Relaxed point defects in Ga2GeS (I-42d)

Each is one defect in a periodic cell, named by the atoms that it adds and removes. Nearby atoms may have rearranged, and its site needn't be the most stable one. Unless it was free, the lattice is the bulk crystal's, which may come from another functional.

Ru in place of one Ga atom (Ga23Ge12RuS12, charge -3, atomic moments summing to 1.4 μB), relaxed in HSE06:
48
Lattice="2.7908 -8.3725 -5.6648 2.7908 8.3725 -5.6648 8.3725 -2.7908 5.6648" pbc="T T T"
Ge 5.54 -2.688 -8.578
S 8.347 -0.085 -8.363
Ga 4.131 -4.075 -7.211
Ga 4.257 1.501 -7.17
Ga 6.975 -1.487 -7.04
S 5.546 -5.44 -5.893
Ge 2.826 2.812 -5.701
Ge 8.323 -2.869 -5.587
S 11.15 -0.055 -5.618
S 5.565 -0.018 -5.638
Ge 3.076 -7.984 -5.405
Ga 12.678 -3.976 -4.364
Ga 4.109 -1.417 -4.267
Ga 6.996 1.408 -4.258
Ga 4.149 4.259 -4.273
Ru 4.869 -6.893 -4.248
Ga 6.881 -4.302 -4.245
Ga 9.703 -1.422 -4.233
Ge 3.031 -5.873 -3.084
S 5.559 2.813 -2.871
Ge 8.304 -5.653 -2.825
S 5.532 -2.814 -2.842
S 11.112 -2.78 -2.804
Ge 2.725 -0.055 -2.827
Ge 8.326 -0.014 -2.823
S 11.143 2.766 -2.846
Ge 8.408 5.582 -2.779
Ga 4.065 -4.326 -1.492
Ga 6.927 -7.059 -1.386
Ga 9.703 -4.233 -1.421
Ga 6.887 -1.355 -1.407
Ga 4.062 1.394 -1.424
Ga 9.754 1.366 -1.436
Ga 6.952 4.217 -1.406
Ga 9.854 -9.873 -1.318
Ga 1.284 -1.275 -1.261
Ge 5.566 -5.577 -0.04
Ge 11.103 -5.624 -0.009
S 2.817 -2.753 0.034
S 8.325 -2.778 -0.007
Ge 5.481 0.03 0.011
S 8.383 2.808 -0.022
Ga 6.911 -4.227 1.437
Ga 9.823 -1.39 1.388
Ga 6.933 1.411 1.369
Ga 9.854 -7.103 1.502
Ga 4.182 -1.37 1.521
S 8.338 0.016 2.749

Hf in place of one Ga atom (Ga23Ge12HfS12, charge +1), loosely relaxed in r2SCAN:
48
Lattice="2.7908 -8.3725 -5.6648 2.7908 8.3725 -5.6648 8.3725 -2.7908 5.6648" pbc="T T T"
Ge 5.56 -2.78 -8.545
S 8.448 -0.174 -8.312
Ga 4.069 -4.09 -7.205
Ga 4.168 1.414 -7.09
Ga 6.88 -1.539 -6.969
S 5.634 -5.445 -5.849
S 5.56 -0.004 -5.664
S 5.578 5.571 -5.672
Ge 2.815 -8.29 -5.616
Ge 8.375 -2.833 -5.616
S 11.17 -0.032 -5.599
Ga 12.582 -4.147 -4.26
Ga 4.124 -1.391 -4.277
Ga 7.007 1.391 -4.26
Ga 4.14 4.186 -4.268
Hf 4.585 -6.96 -4.211
Ga 7.013 -4.167 -4.168
Ga 9.703 -1.394 -4.215
Ge 2.79 -5.617 -2.87
Ge 2.759 -0.001 -2.869
S 5.582 2.807 -2.875
Ge 8.354 -5.632 -2.801
S 5.546 -2.772 -2.84
S 11.136 -2.793 -2.84
Ge 8.345 0.012 -2.818
S 11.163 2.8 -2.82
Ge 8.398 5.545 -2.811
Ga 4.213 1.364 -1.532
Ga 9.774 -9.784 -1.427
Ga 4.183 -4.226 -1.428
Ga 9.718 -4.189 -1.414
Ga 1.395 -1.336 -1.396
Ga 6.935 -1.344 -1.412
Ga 9.758 1.374 -1.426
Ga 6.959 4.206 -1.411
Ga 7.037 -6.969 -1.299
Ge 5.577 -5.571 0.007
Ge 11.123 -5.564 -0.026
S 8.332 -2.773 -0.012
Ge 5.532 0.04 -0.019
Ge 11.16 0.012 -0.027
S 8.375 2.805 -0.005
Ga 9.805 -6.96 1.428
Ga 6.963 -4.196 1.419
Ga 4.259 -1.461 1.389
Ga 9.788 -1.392 1.374
Ga 6.925 1.422 1.378
S 8.333 0.001 2.767

Hf in place of one Ga atom (Ga23Ge12HfS12, charge -1), loosely relaxed in r2SCAN:
48
Lattice="2.7908 -8.3725 -5.6648 2.7908 8.3725 -5.6648 8.3725 -2.7908 5.6648" pbc="T T T"
Ge 5.557 -2.762 -8.556
S 8.47 -0.151 -8.292
Ga 4.082 -4.213 -7.329
Ga 4.207 1.447 -7.136
Ga 6.91 -1.597 -6.931
S 5.553 -5.8 -6.375
S 5.552 -0.025 -5.677
Ge 2.958 -8.106 -5.491
S 11.115 -0.113 -5.542
Ge 8.12 -3.06 -5.417
Ga 4.107 -1.494 -4.377
Ga 12.662 -4.059 -4.287
Ga 7.042 1.384 -4.305
Ga 4.141 4.214 -4.285
Hf 4.952 -6.681 -4.2
Ga 9.585 -1.527 -4.187
Ga 6.402 -4.345 -4.025
Ge 2.727 -0.111 -3.035
Ge 2.884 -5.646 -2.914
Ge 8.32 -5.526 -2.858
S 5.615 2.802 -2.948
S 11.138 -2.811 -2.816
Ge 8.341 0.011 -2.805
Ge 8.357 5.551 -2.742
S 5.468 -2.573 -2.645
Ga 4.28 1.187 -1.783
Ga 9.781 1.395 -1.452
Ga 9.8 -9.833 -1.363
Ga 4.147 -4.18 -1.425
Ga 9.74 -4.241 -1.399
Ga 1.395 -1.237 -1.358
Ga 7.13 -6.978 -1.317
Ga 6.95 -1.276 -1.307
Ga 6.854 4.236 -1.33
Ge 11.151 -5.721 -0.098
Ge 11.178 0.019 -0.053
Ge 5.602 -5.571 -0.049
S 8.328 -2.786 0.013
S 2.799 -2.746 0.033
Ge 5.508 0.115 0.011
S 8.412 2.85 -0.02
Ga 9.778 -1.381 1.341
Ga 9.812 -7.023 1.446
Ga 4.264 -1.404 1.448
Ga 6.908 1.529 1.362
Ga 6.908 -4.21 1.461
S 8.262 -0.03 2.668
S 8.394 -5.553 2.851

Hf in place of one Ga atom (Ga23Ge12HfS12, charge -3, atomic moments summing to 1.1 μB), relaxed in r2SCAN:
48
Lattice="2.7908 -8.3725 -5.6648 2.7908 8.3725 -5.6648 8.3725 -2.7908 5.6648" pbc="T T T"
Ge 5.548 -2.695 -8.584
S 8.443 -0.122 -8.243
Ga 4.099 -4.174 -7.362
Ga 4.236 1.474 -7.145
Ga 6.952 -1.576 -6.959
S 5.671 -5.59 -6.432
S 5.557 -0.036 -5.646
Ge 3.082 -8.002 -5.455
S 11.145 -0.131 -5.539
Ge 8.134 -3.028 -5.42
Ga 4.095 -1.502 -4.367
Ga 12.712 -3.957 -4.333
Ga 7.057 1.37 -4.28
Ga 4.139 4.247 -4.282
Hf 5.143 -6.627 -4.232
Ga 9.615 -1.525 -4.188
Ga 6.399 -4.244 -4.055
Ge 2.701 -0.146 -3.004
S 5.62 2.796 -2.953
Ge 3.013 -5.764 -2.948
Ge 8.24 -5.569 -2.886
S 11.13 -2.818 -2.799
Ge 8.339 -0.023 -2.778
Ge 8.364 5.572 -2.731
S 5.451 -2.557 -2.597
Ga 4.198 1.236 -1.764
Ga 9.69 -4.304 -1.403
Ga 4.144 -4.244 -1.425
Ga 9.78 1.389 -1.449
Ga 9.837 -9.863 -1.322
Ga 7.096 -7.016 -1.322
Ga 6.906 -1.254 -1.266
Ga 1.374 -1.244 -1.291
Ga 6.856 4.247 -1.323
Ge 11.141 -5.758 -0.079
Ge 5.623 -5.601 -0.038
S 8.316 -2.78 0.023
Ge 11.177 0.016 -0.038
Ge 5.448 0.159 0.036
S 8.416 2.853 -0.03
S 2.833 -2.737 0.068
Ga 9.782 -1.38 1.37
Ga 6.907 1.541 1.359
Ga 9.867 -7.115 1.504
Ga 6.897 -4.218 1.481
Ga 4.23 -1.351 1.524
S 8.256 -0.01 2.665
S 8.384 -5.559 2.854

Hf in place of one Ga atom (Ga23Ge12HfS12, charge -2, atomic moments summing to 0.6 μB), loosely relaxed in r2SCAN:
48
Lattice="2.7908 -8.3725 -5.6648 2.7908 8.3725 -5.6648 8.3725 -2.7908 5.6648" pbc="T T T"
Ge 5.546 -2.716 -8.592
S 8.486 -0.152 -8.234
Ga 4.104 -4.185 -7.349
Ga 4.223 1.474 -7.152
Ga 6.916 -1.593 -6.946
S 5.669 -5.605 -6.369
S 5.553 -0.019 -5.671
Ge 2.81 2.805 -5.703
Ge 3.065 -8.053 -5.472
S 11.151 -0.126 -5.529
Ge 8.121 -3.033 -5.415
Ga 4.109 -1.492 -4.37
Ga 12.694 -3.982 -4.33
Ga 7.047 1.387 -4.282
Ga 4.149 4.234 -4.283
Hf 5.074 -6.68 -4.182
Ga 9.603 -1.514 -4.192
Ga 6.41 -4.317 -4.028
Ge 2.712 -0.139 -3.009
Ge 2.959 -5.689 -2.934
Ge 8.286 -5.569 -2.862
S 5.615 2.803 -2.941
S 11.132 -2.803 -2.815
Ge 8.335 -0.007 -2.784
Ge 8.376 5.564 -2.728
S 5.467 -2.559 -2.619
Ga 4.191 1.245 -1.759
Ga 9.706 -4.258 -1.409
Ga 4.16 -4.213 -1.429
Ga 9.775 1.386 -1.441
Ga 9.838 -9.862 -1.318
Ga 7.098 -6.995 -1.306
Ga 1.39 -1.259 -1.316
Ga 6.904 -1.249 -1.284
Ga 6.859 4.253 -1.32
Ge 11.147 -5.719 -0.098
Ge 5.612 -5.583 -0.035
S 8.318 -2.774 0.017
Ge 5.452 0.16 0.023
S 8.419 2.856 -0.02
S 2.826 -2.747 0.054
Ga 9.782 -1.384 1.367
Ga 6.917 1.53 1.355
Ga 9.85 -7.06 1.467
Ga 6.906 -4.216 1.478
Ga 4.257 -1.386 1.487
S 8.269 -0.019 2.672
S 8.387 -5.571 2.857

Hf in place of one Ga atom (Ga23Ge12HfS12, atomic moments summing to 0.6 μB), loosely relaxed in r2SCAN:
48
Lattice="2.7908 -8.3725 -5.6648 2.7908 8.3725 -5.6648 8.3725 -2.7908 5.6648" pbc="T T T"
Ge 5.544 -2.748 -8.57
S 8.499 -0.228 -8.249
Ga 4.056 -4.062 -7.232
Ga 4.198 1.448 -7.124
Ga 6.868 -1.555 -6.957
S 5.682 -5.371 -5.926
S 5.561 0.002 -5.657
Ge 2.812 2.809 -5.694
Ge 8.37 -2.837 -5.595
S 11.173 -0.055 -5.598
Ge 2.893 -8.202 -5.521
Ga 12.585 -4.085 -4.287
Ga 4.112 -1.391 -4.287
Ga 7.019 1.405 -4.265
Ga 4.15 4.215 -4.27
Hf 4.85 -6.956 -4.228
Ga 6.994 -4.173 -4.164
Ga 9.703 -1.397 -4.205
Ge 2.862 -5.724 -2.983
Ge 2.744 -0.018 -2.859
S 5.591 2.82 -2.875
Ge 8.331 -5.655 -2.799
S 5.539 -2.772 -2.844
S 11.111 -2.794 -2.811
Ge 8.338 0.017 -2.812
S 11.168 2.779 -2.822
Ge 8.434 5.548 -2.795
Ga 4.138 -4.283 -1.479
Ga 4.187 1.382 -1.545
Ga 9.821 -9.814 -1.389
Ga 9.681 -4.194 -1.402
Ga 6.901 -1.331 -1.418
Ga 9.764 1.372 -1.423
Ga 6.964 4.22 -1.405
Ga 7.019 -7.002 -1.288
Ga 1.366 -1.317 -1.334
Ge 5.582 -5.568 -0.012
Ge 11.097 -5.575 -0.024
S 2.812 -2.799 0.013
S 8.313 -2.756 -0.009
Ge 5.499 0.06 -0.008
S 8.379 2.81 -0.007
Ga 9.817 -7.007 1.449
Ga 6.963 -4.215 1.429
Ga 4.265 -1.47 1.421
Ga 9.804 -1.391 1.37
Ga 6.928 1.427 1.372
S 8.334 0.003 2.752

Hf in place of one Ga atom (Ga23Ge12HfS12, charge +1), relaxed in HSE06:
48
Lattice="2.7908 -8.3725 -5.6648 2.7908 8.3725 -5.6648 8.3725 -2.7908 5.6648" pbc="T T T"
Ge 5.56 -2.782 -8.547
S 8.438 -0.169 -8.319
Ga 4.07 -4.1 -7.205
Ga 4.172 1.412 -7.088
Ga 6.873 -1.533 -6.969
S 5.632 -5.454 -5.842
S 5.563 0 -5.656
Ge 2.812 -8.28 -5.595
Ge 8.372 -2.828 -5.615
S 11.177 -0.018 -5.61
Ga 12.572 -4.152 -4.262
Ga 4.127 -1.396 -4.275
Ga 7.009 1.392 -4.251
Ga 4.148 4.192 -4.274
Hf 4.593 -6.965 -4.216
Ga 7.005 -4.168 -4.163
Ga 9.721 -1.393 -4.225
Ge 2.792 -5.634 -2.888
Ge 2.76 -0.007 -2.864
S 5.583 2.814 -2.874
Ge 8.355 -5.635 -2.807
S 5.545 -2.772 -2.835
S 11.139 -2.79 -2.838
Ge 8.354 0.002 -2.819
Ge 8.391 5.556 -2.814
Ga 4.218 1.364 -1.534
Ga 9.773 -9.782 -1.421
Ga 4.171 -4.233 -1.443
Ga 9.72 -4.193 -1.418
Ga 6.941 -1.355 -1.408
Ga 1.385 -1.324 -1.385
Ga 9.764 1.376 -1.429
Ga 6.96 4.208 -1.406
Ga 7.029 -6.963 -1.303
Ge 5.568 -5.563 0.005
Ge 11.124 -5.567 -0.027
S 2.788 -2.801 -0.024
S 8.341 -2.779 -0.008
Ge 5.538 0.039 -0.02
Ge 11.158 0.01 -0.022
S 8.375 2.799 -0.011
Ga 9.8 -6.957 1.432
Ga 6.961 -4.194 1.426
Ga 4.248 -1.459 1.375
Ga 9.783 -1.396 1.382
Ga 6.933 1.417 1.379
S 8.377 -5.559 2.849
S 8.327 -0.004 2.774

Hf in place of one Ga atom (Ga23Ge12HfS12, atomic moments summing to 0.6 μB), relaxed in HSE06:
48
Lattice="2.7908 -8.3725 -5.6648 2.7908 8.3725 -5.6648 8.3725 -2.7908 5.6648" pbc="T T T"
Ge 5.542 -2.749 -8.568
S 8.493 -0.22 -8.259
Ga 4.06 -4.07 -7.223
Ga 4.206 1.452 -7.127
Ga 6.868 -1.544 -6.961
S 5.681 -5.38 -5.907
S 5.561 0.004 -5.654
Ge 2.81 2.805 -5.692
Ge 8.377 -2.829 -5.601
S 11.184 -0.043 -5.607
Ge 2.884 -8.2 -5.509
Ga 12.577 -4.092 -4.289
Ga 4.116 -1.393 -4.28
Ga 7.017 1.401 -4.256
Ga 4.152 4.22 -4.273
Hf 4.834 -6.968 -4.231
Ga 6.998 -4.163 -4.164
Ga 9.718 -1.389 -4.215
Ge 2.867 -5.726 -2.995
S 5.592 2.825 -2.876
Ge 8.331 -5.654 -2.803
S 5.542 -2.77 -2.839
S 11.12 -2.782 -2.817
Ge 2.745 -0.021 -2.847
Ge 8.344 0.007 -2.808
Ga 4.131 -4.29 -1.49
Ga 4.191 1.389 -1.541
Ga 9.816 -9.816 -1.387
Ga 9.695 -4.194 -1.411
Ga 6.906 -1.341 -1.407
Ga 9.772 1.377 -1.428
Ga 6.971 4.219 -1.406
Ga 7.014 -7.001 -1.29
Ga 1.353 -1.303 -1.323
Ge 5.569 -5.567 -0.017
Ge 11.099 -5.577 -0.018
S 2.807 -2.803 -0.006
S 8.324 -2.768 -0.007
Ge 5.497 0.057 -0.006
S 8.376 2.801 -0.007
Ga 6.958 -4.221 1.429
Ga 4.246 -1.475 1.406
Ga 9.803 -1.397 1.376
Ga 6.932 1.417 1.377
Ga 9.811 -7.005 1.459
S 8.381 -5.574 2.845
S 8.335 -0.003 2.762
Ge 5.636 -2.817 2.858

Hf in place of one Ga atom (Ga23Ge12HfS12, charge -1), relaxed in HSE06:
48
Lattice="2.7908 -8.3725 -5.6648 2.7908 8.3725 -5.6648 8.3725 -2.7908 5.6648" pbc="T T T"
Ge 5.549 -2.754 -8.563
S 8.469 -0.14 -8.29
Ga 4.088 -4.223 -7.327
Ga 4.209 1.447 -7.134
Ga 6.906 -1.596 -6.931
S 5.539 -5.822 -6.378
S 5.553 -0.025 -5.677
Ge 2.957 -8.09 -5.483
S 11.118 -0.105 -5.546
Ge 8.113 -3.065 -5.416
Ga 4.126 -1.513 -4.368
Ga 12.658 -4.054 -4.306
Ga 7.04 1.385 -4.303
Ga 4.146 4.219 -4.285
Hf 4.957 -6.699 -4.205
Ga 9.587 -1.529 -4.197
Ga 6.399 -4.347 -4.023
Ge 2.736 -0.13 -3.029
Ge 2.895 -5.654 -2.92
Ge 8.325 -5.514 -2.859
S 5.618 2.805 -2.947
S 11.144 -2.802 -2.825
Ge 8.341 0.004 -2.806
Ge 8.346 5.562 -2.753
S 5.481 -2.574 -2.63
Ga 4.279 1.193 -1.782
Ga 9.779 1.393 -1.453
Ga 9.793 -9.832 -1.361
Ga 4.143 -4.177 -1.434
Ga 9.758 -4.234 -1.401
Ga 7.139 -6.969 -1.317
Ga 6.951 -1.28 -1.297
Ga 1.382 -1.229 -1.347
Ga 6.857 4.241 -1.325
Ge 11.16 -5.728 -0.09
Ge 5.596 -5.569 -0.06
S 8.337 -2.791 0.019
S 2.796 -2.747 0.022
Ge 11.176 0.017 -0.047
Ge 5.502 0.121 0.013
S 8.408 2.847 -0.026
Ga 4.245 -1.396 1.437
Ga 9.78 -1.388 1.352
Ga 6.91 1.526 1.365
Ga 9.807 -7.027 1.454
Ga 6.905 -4.213 1.46
S 8.259 -0.031 2.671
S 8.39 -5.543 2.854

Hf in place of one Ga atom (Ga23Ge12HfS12, charge -2, atomic moments summing to 0.5 μB), relaxed in HSE06:
48
Lattice="2.7908 -8.3725 -5.6648 2.7908 8.3725 -5.6648 8.3725 -2.7908 5.6648" pbc="T T T"
Ge 5.543 -2.725 -8.585
S 8.477 -0.147 -8.233
Ga 4.103 -4.203 -7.341
Ga 4.221 1.466 -7.143
Ga 6.91 -1.596 -6.936
S 5.681 -5.61 -6.367
S 5.562 -0.016 -5.664
Ge 3.047 -8.041 -5.469
S 11.146 -0.127 -5.527
Ge 8.111 -3.053 -5.409
Ga 4.119 -1.499 -4.372
Ga 12.692 -3.991 -4.327
Ga 7.049 1.39 -4.28
Ga 4.151 4.237 -4.285
Hf 5.079 -6.7 -4.196
Ga 9.595 -1.52 -4.199
Ga 6.393 -4.318 -4.018
Ge 2.715 -0.154 -3.009
S 5.616 2.807 -2.951
Ge 2.961 -5.708 -2.941
Ge 8.299 -5.544 -2.859
S 11.136 -2.793 -2.825
Ge 8.334 -0.008 -2.783
Ge 8.364 5.569 -2.728
S 5.462 -2.546 -2.609
Ga 4.198 1.244 -1.77
Ga 4.156 -4.212 -1.441
Ga 9.727 -4.241 -1.4
Ga 9.777 1.397 -1.448
Ga 9.829 -9.841 -1.329
Ga 7.109 -6.991 -1.315
Ga 1.388 -1.251 -1.307
Ga 6.908 -1.254 -1.273
Ga 6.855 4.244 -1.317
Ge 11.15 -5.727 -0.094
Ge 5.609 -5.583 -0.048
S 8.316 -2.784 0.029
Ge 11.179 0.021 -0.041
Ge 5.455 0.174 0.024
S 8.421 2.858 -0.021
S 2.829 -2.744 0.051
Ga 9.789 -1.396 1.361
Ga 6.92 1.537 1.364
Ga 9.842 -7.066 1.471
Ga 6.899 -4.224 1.483
Ga 4.249 -1.373 1.479
S 8.276 -0.024 2.655
S 8.396 -5.556 2.857

Hf in place of one Ga atom (Ga23Ge12HfS12, charge -3, atomic moments summing to 1 μB), relaxed in HSE06:
48
Lattice="2.7908 -8.3725 -5.6648 2.7908 8.3725 -5.6648 8.3725 -2.7908 5.6648" pbc="T T T"
Ge 5.544 -2.699 -8.582
S 8.438 -0.118 -8.253
Ga 4.1 -4.195 -7.363
Ga 4.232 1.465 -7.132
Ga 6.951 -1.571 -6.958
S 5.683 -5.599 -6.434
S 5.566 -0.037 -5.639
Ge 3.073 -7.98 -5.453
S 11.135 -0.129 -5.536
Ge 8.126 -3.039 -5.417
Ga 4.106 -1.508 -4.367
Ga 12.719 -3.954 -4.336
Ga 7.057 1.375 -4.282
Ga 4.143 4.249 -4.282
Hf 5.149 -6.64 -4.247
Ga 9.61 -1.531 -4.189
Ga 6.384 -4.242 -4.05
Ge 2.7 -0.162 -3.003
S 5.625 2.801 -2.958
Ge 3.014 -5.785 -2.945
Ge 8.25 -5.547 -2.89
S 11.138 -2.814 -2.81
Ge 8.336 -0.022 -2.776
Ge 8.347 5.576 -2.732
S 5.451 -2.541 -2.585
Ga 4.207 1.231 -1.779
Ga 9.711 -4.295 -1.4
Ga 4.147 -4.243 -1.434
Ga 9.772 1.4 -1.444
Ga 9.823 -9.85 -1.327
Ga 7.1 -7.014 -1.338
Ga 1.362 -1.238 -1.284
Ga 6.856 4.239 -1.317
Ga 6.909 -1.257 -1.248
Ge 11.154 -5.768 -0.077
Ge 5.627 -5.598 -0.046
S 8.321 -2.791 0.034
Ge 11.174 0.025 -0.038
Ge 5.446 0.174 0.039
S 8.417 2.862 -0.019
S 2.829 -2.738 0.056
Ga 9.788 -1.39 1.368
Ga 6.91 1.543 1.366
Ga 9.864 -7.121 1.508
Ga 6.891 -4.222 1.491
Ga 4.219 -1.346 1.51
S 8.257 -0.022 2.653
S 8.384 -5.554 2.86

Sn in place of one Ga atom (Ga23Ge12S12Sn, charge -1), relaxed in r2SCAN:
48
Lattice="2.7908 -8.3725 -5.6648 2.7908 8.3725 -5.6648 8.3725 -2.7908 5.6648" pbc="T T T"
Ge 5.539 -2.677 -8.606
Ge 5.63 2.655 -8.538
S 8.493 -0.405 -8.139
Ga 4.06 -3.978 -7.283
Ga 4.184 1.4 -7.071
Ga 6.906 -1.638 -6.908
S 5.775 -5.08 -6.099
Ge 2.808 2.794 -5.66
Ge 2.876 -8.19 -5.611
S 5.577 -0.019 -5.616
S 11.206 -0.034 -5.598
Ge 8.418 -2.84 -5.511
Ga 12.612 -3.998 -4.291
Sn 4.826 -6.918 -4.24
Ga 7.002 -4.195 -4.17
Ga 4.11 -1.363 -4.242
Ga 9.745 -1.354 -4.194
Ga 7.021 1.419 -4.237
Ga 4.139 4.228 -4.249
S 5.604 2.843 -2.866
Ge 8.276 -5.688 -2.798
S 5.532 -2.794 -2.836
S 11.106 -2.795 -2.791
Ge 2.757 0.026 -2.81
Ge 8.34 0.018 -2.79
Ge 8.448 5.525 -2.804
Ga 4.13 1.499 -1.462
Ga 9.813 -9.782 -1.429
Ga 4.145 -4.271 -1.414
Ga 9.639 -4.239 -1.387
Ga 1.361 -1.327 -1.359
Ga 6.877 -1.318 -1.405
Ga 9.778 1.367 -1.4
Ga 6.983 4.247 -1.372
Ga 6.964 -7.113 -1.346
Ge 5.608 -5.609 -0.018
Ge 11.123 -5.546 -0.009
S 2.807 -2.783 0.022
S 8.305 -2.758 -0.002
Ge 5.471 0.078 -0.001
S 8.413 2.834 0.015
Ga 9.885 -7.026 1.442
Ga 6.977 -4.247 1.429
Ga 9.785 -1.392 1.4
Ga 6.918 1.447 1.364
Ga 4.282 -1.447 1.481
S 8.319 0.042 2.749
S 8.418 -5.619 2.841

Sn in place of one Ga atom (Ga23Ge12S12Sn, atomic moments summing to 0.6 μB), relaxed in r2SCAN:
48
Lattice="2.7908 -8.3725 -5.6648 2.7908 8.3725 -5.6648 8.3725 -2.7908 5.6648" pbc="T T T"
Ge 5.585 -2.716 -8.554
Ge 5.548 2.804 -8.445
S 8.476 -0.255 -8.229
Ga 4.126 -4.037 -7.213
Ga 4.181 1.391 -7.05
Ga 6.95 -1.552 -6.948
S 5.693 -5.293 -5.935
Ge 2.803 2.791 -5.653
Ge 8.424 -2.822 -5.566
S 5.589 -0.007 -5.63
S 11.207 -0.015 -5.617
Ga 12.589 -4.103 -4.26
Sn 4.443 -6.951 -4.238
Ga 7.026 -4.182 -4.195
Ga 4.132 -1.374 -4.246
Ga 9.754 -1.365 -4.211
Ga 7.03 1.418 -4.233
Ga 4.153 4.208 -4.249
S 5.605 2.831 -2.85
Ge 8.326 -5.644 -2.803
S 5.564 -2.785 -2.838
S 11.144 -2.792 -2.808
Ge 2.782 0.019 -2.822
Ge 8.363 0.01 -2.805
Ge 8.416 5.552 -2.814
Ga 9.783 -9.754 -1.451
Ga 4.183 1.44 -1.465
Ga 4.2 -4.216 -1.395
Ga 9.696 -4.219 -1.403
Ga 1.403 -1.365 -1.403
Ga 6.923 -1.326 -1.399
Ga 9.785 1.36 -1.405
Ga 6.998 4.229 -1.38
Ga 6.99 -7.023 -1.344
Ge 5.609 -5.581 0.006
Ge 11.151 -5.548 -0.02
S 2.806 -2.785 0.015
S 8.339 -2.762 0
Ge 5.512 0.048 0.005
S 8.398 2.799 0.014
Ga 9.836 -6.968 1.415
Ga 6.976 -4.201 1.431
Ga 9.79 -1.39 1.416
Ga 6.926 1.427 1.385
Ga 4.258 -1.429 1.457
S 8.398 -5.594 2.838
S 8.346 0.037 2.782
Ge 8.357 -2.754 5.621

Sn in place of one Ga atom (Ga63Ge32S32Sn, charge +1), relaxed in r2SCAN:
128
Lattice="11.1633 11.1633 0 -11.1633 11.1633 0 0 11.1633 11.3297" pbc="T T T"
S -2.792 2.796 0.003
Ge -5.584 5.587 0.002
S -2.791 8.369 0.001
S 2.792 8.371 0.003
Ge 0 11.168 0.003
S -2.792 13.951 0.003
S 2.788 13.951 0.001
Ge -0.002 16.746 0.001
S -2.796 19.527 0
Ga -1.394 4.236 1.393
Ga -4.223 6.984 1.411
Ga 1.364 6.992 1.418
Ga -6.915 9.738 1.388
Ga -1.361 9.771 1.415
Ga 4.22 9.772 1.418
Sn -9.846 12.57 1.419
Ga -4.212 12.561 1.419
Ga 1.363 12.56 1.417
Ga 6.933 12.562 1.415
Ga -1.361 15.349 1.418
Ga -6.913 15.387 1.438
Ga 4.217 15.35 1.412
Ga -4.219 18.139 1.421
Ga 1.36 18.133 1.418
Ga -1.393 20.893 1.44
S 2.789 5.582 2.836
Ge -0.001 8.382 2.834
Ge 5.58 8.375 2.83
S -2.789 11.16 2.83
S 2.794 11.161 2.83
Ge -5.577 13.956 2.836
Ge -0.001 13.957 2.831
Ge 5.578 13.962 2.832
S -2.79 16.74 2.832
S 2.792 16.741 2.828
S 8.364 16.753 2.835
Ge 0.001 19.528 2.84
Ge 5.586 19.535 2.838
S -2.793 22.316 2.831
S 2.836 22.265 2.887
Ge 11.047 14.067 2.955
Ga -1.393 7.022 4.25
Ga -4.18 9.74 4.245
Ga 1.4 9.741 4.244
Ga -1.396 12.597 4.245
Ga 4.185 12.595 4.245
Ga 1.395 15.319 4.241
Ga 6.973 15.319 4.245
Ga 4.185 18.173 4.245
Ga -6.945 12.607 4.282
Ga -4.183 15.324 4.25
Ga -9.738 15.359 4.293
Ga -6.972 18.183 4.256
Ga -1.402 18.17 4.255
Ga -4.192 20.889 4.256
Ga 1.376 20.868 4.287
Ga -1.44 23.714 4.295
Ge -2.789 8.38 5.667
Ge 2.792 8.38 5.662
S 0 11.161 5.658
S 5.582 11.162 5.662
Ge -2.789 13.959 5.661
Ge 2.792 13.963 5.657
Ge 8.362 13.971 5.682
S -5.583 16.74 5.666
S 0 16.741 5.662
S 5.583 16.744 5.661
Ge -2.789 19.537 5.67
Ge 2.803 19.529 5.679
S -0.005 22.321 5.673
S 5.586 22.319 5.669
Ge 2.796 25.116 5.681
S -0.001 27.917 5.679
Ga -1.421 9.775 7.074
Ga -4.156 12.568 7.073
Ga 1.427 12.561 7.062
Ga -7 15.354 7.09
Ga -1.432 15.357 7.074
Ga 4.156 15.353 7.071
Ga -9.722 18.145 7.082
Ga -4.154 18.14 7.081
Ga 1.419 18.144 7.078
Ga 7.014 18.143 7.079
Ga -6.999 20.927 7.073
Ga -1.434 20.925 7.093
Ga 4.155 20.936 7.09
Ga -4.154 23.717 7.084
Ga 1.426 23.726 7.096
Ga -1.419 26.514 7.093
Ge -2.803 11.164 8.482
Ge 2.796 11.175 8.474
S 0.003 13.952 8.491
S 5.591 13.956 8.488
Ge -8.373 16.747 8.499
Ge -2.789 16.752 8.497
Ge 2.803 16.765 8.48
Ge 8.371 16.75 8.498
S -11.161 19.527 8.489
S -5.578 19.533 8.497
S 0.004 19.532 8.5
S 5.587 19.533 8.498
Ge -2.79 22.332 8.502
Ge 2.791 22.331 8.503
S 0.001 25.112 8.504
S 5.585 25.111 8.499
Ga -1.437 12.573 9.871
Ga -4.193 15.397 9.906
Ga 1.386 15.421 9.875
Ga -6.973 18.106 9.906
Ga -1.397 18.116 9.909
Ga 4.186 18.119 9.913
Ga -9.734 20.935 9.869
Ga -4.181 20.963 9.913
Ga 1.396 20.971 9.92
Ga 6.975 20.971 9.915
Ga -6.936 23.673 9.871
Ga -1.395 23.69 9.918
Ga 4.184 23.696 9.916
Ga -4.179 26.55 9.919
Ga 1.399 26.55 9.917
Ga -1.392 29.268 9.913
Ge 11.057 22.228 11.215
S 2.848 14.002 11.262
Ge 0.01 16.761 11.325
Ge 5.589 16.76 11.322
Ge -5.571 22.334 11.328
Ge 5.579 22.33 11.328
S 2.786 30.69 11.325
